Relaxed surfaces of PNO (I212121)

Miller indices refer to the conventional cell with roughly a = 4.5 Å, b = 4.7 Å, c = 7.0 Å. A slab's termination, or an adsorbate's site, needn't be the most stable one. Unless it was free, the lattice is the bulk crystal's, which may come from another functional.

A (101) slab (16 N, 16 O and 16 P atoms), relaxed in r2SCAN+rVV10:
48
Lattice="4.7229 0 0 0 8.2841 0 0 0 28.5454" pbc="T T F"
O 1.459 7.925 6.074
P 1.198 0.41 7.271
N 1.929 1.883 7.473
N 4.37 0.717 7.636
P 3.417 1.871 7.825
O 3.945 3.23 8.473
O 1.716 7.841 8.609
N 4.692 6.532 9.917
P 1.171 7.518 10.034
P 3.705 3.292 10.095
N 2.693 2.111 10.278
O 3.022 4.689 10.34
O 0.615 0.655 10.585
N 0.322 3.21 10.886
P 3.53 6.137 10.863
P 1.319 2.005 11.013
N 2.31 7.087 11.026
O 4.08 5.809 12.335
O 1.703 1.804 12.535
N 4.462 0.623 13.628
N 2.337 4.561 13.758
P 3.49 5.621 13.807
P 0.984 1.524 13.918
O 2.813 7.026 14.16
O 0.452 2.95 14.386
P 3.346 0.168 14.628
P 1.129 4.354 14.738
N 4.698 5.415 14.787
N 2.101 1.069 14.918
O 4.064 8.172 16.01
O 1.719 4.167 16.21
N 4.672 2.889 17.519
P 3.681 7.971 17.533
P 1.168 3.839 17.682
N 2.683 6.766 17.659
O 2.976 1.037 17.96
O 0.661 5.287 18.205
N 0.331 7.865 18.267
P 3.533 2.458 18.512
P 1.344 6.684 18.451
N 2.33 3.444 18.629
O 4.077 2.135 19.937
O 1.584 6.746 20.072
P 1.055 8.104 20.721
N 2.009 0.974 20.909
N 4.291 8.093 21.072
P 3.56 1.282 21.275
O 3.82 2.051 22.471

A (101) slab (8 N, 8 O and 8 P atoms), relaxed in r2SCAN+rVV10 with the first 9 atoms held:
24
Lattice="4.7679 0 0 -2.4288 4.1029 0 0 0 27.2487" pbc="T T F"
O 2.511 1.931 11.113
P 1.593 3.169 11.526
N 0.127 2.646 11.679
O 2.112 3.587 12.976
N 2.314 1.399 14.273
P 2.017 2.927 14.426
O 0.484 3.087 14.839
P 1.995 0.222 15.253
N -1.901 3.802 15.406
N -0.817 3.14 6.801
P 1.312 0.586 6.927
O -0.245 0.71 7.415
P -1.128 1.972 7.804
N 2.152 1.463 7.961
O -0.634 2.426 9.245
N 4.336 0.241 10.539
P -0.724 1.768 10.709
O 2.521 0.649 16.681
P 2.444 0.147 18.203
N 0.449 2.736 18.223
O 0.932 0.284 18.573
N 3.338 1.135 19.012
P 0.095 1.532 19.239
O 0.508 1.766 20.628

A (100) slab (10 N, 10 O and 10 P atoms), relaxed in r2SCAN+rVV10:
30
Lattice="4.7229 0 0 0 7.0211 0 0 0 24.6317" pbc="T T F"
O 4.206 0.013 6.754
N 2.21 5.388 7.254
P 3.555 6.165 7.714
P 1.216 4.729 8.193
N 4.469 5.003 8.489
O 1.779 3.503 8.991
O 2.947 6.979 9.024
N 0.036 1.704 9.453
P 3.556 0.933 10.086
P 1.188 2.494 10.126
N 2.405 1.761 10.767
O 0.568 3.487 11.211
O 4.168 6.99 11.218
N 2.362 5.237 11.645
P 1.181 4.461 12.316
P 3.542 6.025 12.316
N 4.722 5.237 12.987
O 1.793 3.487 13.421
O 2.916 6.99 13.413
N 4.68 1.761 13.865
P 3.528 0.933 14.545
P 1.173 2.494 14.506
N 2.326 1.704 15.178
O 0.582 3.503 15.64
O 4.138 6.979 15.608
N 2.616 5.003 16.142
P 1.146 4.729 16.439
P 3.529 6.165 16.918
N 0.152 5.388 17.378
O 2.879 0.013 17.878

A (001) slab (10 N, 10 O and 10 P atoms), relaxed in r2SCAN+rVV10:
30
Lattice="4.3967 0 0 0 4.7229 0 0 0 31.1927" pbc="T T F"
O 1.103 3.99 6.706
P 0.372 3.505 7.862
N 0.582 2.054 8.375
N 3.785 4.393 8.735
P 4.329 1.015 9.336
O 3.213 1.724 10.218
O 1.026 0.546 10.41
P 2.161 1.201 11.301
N 1.537 2.433 12.031
N 2.857 0.07 12.129
P 2.196 3.581 12.863
O 3.287 2.932 13.828
O 1.088 4.169 13.851
P 4.381 3.545 14.817
N 3.709 0 15.596
N 0.647 2.361 15.596
P 4.381 1.178 16.376
O 1.088 0.554 17.342
O 3.287 1.79 17.364
P 2.196 1.142 18.33
N 2.857 4.653 19.063
N 1.537 2.29 19.162
P 2.161 3.522 19.892
O 1.026 4.177 20.782
O 3.213 2.999 20.974
P 4.329 3.708 21.857
N 3.785 0.33 22.458
N 0.582 2.669 22.818
P 0.372 1.218 23.33
O 1.103 0.733 24.487
